Relaxed crystal structures

TiSnO3 (R-3), relaxed in HSE06+D3:
{"group": "R-3", "cell": {"a": 5.03, "c": 19.987}, "sites": [["Ti", "6c", 0, 0, 0.1691], ["Sn", "6c", 0, 0, 0.3903], ["O", "18f", 0.0011, 0.3565, 0.5531]]}

Sn2P2Se6 (R-3), relaxed in HSE06+D3:
{"group": "R-3", "cell": {"a": 6.804, "c": 19.278}, "sites": [["Sn", "6c", 0, 0, 0.1894], ["P", "6c", 0, 0, 0.4428], ["Se", "18f", 0.2604, -0.0681, 0.0771]]}

AlSiTe3 (R-3), relaxed in HSE06+D3:
{"group": "R-3", "cell": {"a": 6.749, "c": 20.334}, "sites": [["Al", "6c", 0, 0, 0.166], ["Si", "6c", 0, 0, 0.4442], ["Te", "18f", 0.336, 0.0252, 0.0806]]}

CuSnI3 (R-3), relaxed in HSE06+D3:
{"group": "R-3", "cell": {"a": 7.538, "c": 20.834}, "sites": [["Sn", "6c", 0, 0, 0.1666], ["Cu", "6c", 0, 0, 0.4298], ["I", "18f", 0.3336, -0.0017, 0.0766]]}

IrSiTe3 (R-3), relaxed in HSE06+D3:
{"group": "R-3", "cell": {"a": 6.707, "c": 18.669}, "sites": [["Ir", "6c", 0, 0, 0.1641], ["Si", "6c", 0, 0, 0.4397], ["Te", "18f", 0.3403, 0.04, 0.0819]]}

MgInI3 (R-3), relaxed in HSE06+D3:
{"group": "R-3", "cell": {"a": 7.424, "c": 23.324}, "sites": [["Mg", "6c", 0, 0, 0.167], ["In", "6c", 0, 0, 0.3457], ["I", "18f", 0.3357, 0.0269, 0.237]]}

PbInI3 (R-3), relaxed in HSE06+D3:
{"group": "R-3", "cell": {"a": 8.319, "c": 21.498}, "sites": [["Pb", "6c", 0, 0, 0.1621], ["In", "6c", 0, 0, 0.3651], ["I", "18f", 0.3217, 0.0469, 0.2547]]}

MgPTe3 (R-3), relaxed in r2SCAN+rVV10:
{"group": "R-3", "cell": {"a": 6.971, "c": 21.361}, "sites": [["Mg", "6c", 0, 0, 0.1707], ["P", "6c", 0, 0, 0.4473], ["Te", "18f", 0.3203, -0.0044, 0.0805]]}

GaSnI3 (R-3), relaxed in r2SCAN+rVV10:
{"group": "R-3", "cell": {"a": 7.817, "c": 22.699}, "sites": [["Sn", "6c", 0, 0, 0.1638], ["Ga", "6c", 0, 0, 0.342], ["I", "18f", 0.3267, 0.008, 0.249]]}

InSnI3 (R-3), relaxed in HSE06+D3:
{"group": "R-3", "cell": {"a": 7.841, "c": 23.736}, "sites": [["Sn", "6c", 0, 0, 0.1646], ["In", "6c", 0, 0, 0.3432], ["I", "18f", 0.3327, 0.0176, 0.2447]]}

RhSiSe3 (R-3), relaxed in r2SCAN+rVV10:
{"group": "R-3", "cell": {"a": 6.206, "c": 19.109}, "sites": [["Rh", "6c", 0, 0, 0.1658], ["Si", "6c", 0, 0, 0.4415], ["Se", "18f", 0.3365, 0.0334, 0.0848]]}

ScSiTe3 (R-3), relaxed in HSE06+D3:
{"group": "R-3", "cell": {"a": 6.895, "c": 20.567}, "sites": [["Sc", "6c", 0, 0, 0.1663], ["Si", "6c", 0, 0, 0.4448], ["Te", "18f", 0.3342, 0.013, 0.0766]]}

Ge2P2Se6 (R-3), relaxed in HSE06+D3:
{"group": "R-3", "cell": {"a": 6.52, "c": 19.324}, "sites": [["Ge", "6c", 0, 0, 0.1713], ["P", "6c", 0, 0, 0.4432], ["Se", "18f", 0.3086, -0.0252, 0.077]]}

Ge2P2Se6 (Pc), relaxed in HSE06+D3:
{"group": "Pc", "cell": {"a": 6.675, "b": 7.622, "c": 11.572, "beta": 124.3}, "sites": [["Ge", "2a", 0, 0.1121, 0], ["Ge", "2a", 0.4942, 0.357, 0.4688], ["P", "2a", 0.6399, 0.1405, 0.2296], ["P", "2a", 0.8977, 0.3509, 0.3601], ["Se", "2a", 0.0689, 0.4483, 0.2576], ["Se", "2a", 0.1524, 0.2252, 0.5617], ["Se", "2a", 0.389, 0.2499, 0.0229], ["Se", "2a", 0.4791, 0.0582, 0.3416], ["Se", "2a", 0.6558, 0.4499, 0.8514], ["Se", "2a", 0.8684, 0.0726, 0.7427]]}

Ge2P2Se6 (P21/c), relaxed in HSE06+D3:
{"group": "P2_1/c", "cell": {"a": 6.751, "b": 7.524, "c": 11.413, "beta": 124.11}, "sites": [["Ge", "4e", 0.1655, 0.1278, 0.1942], ["P", "4e", 0.1324, 0.6043, 0.0656], ["Se", "4e", 0.1172, 0.1917, 0.9507], ["Se", "4e", 0.2683, 0.7077, 0.9453], ["Se", "4e", 0.3766, 0.0172, 0.7702]]}
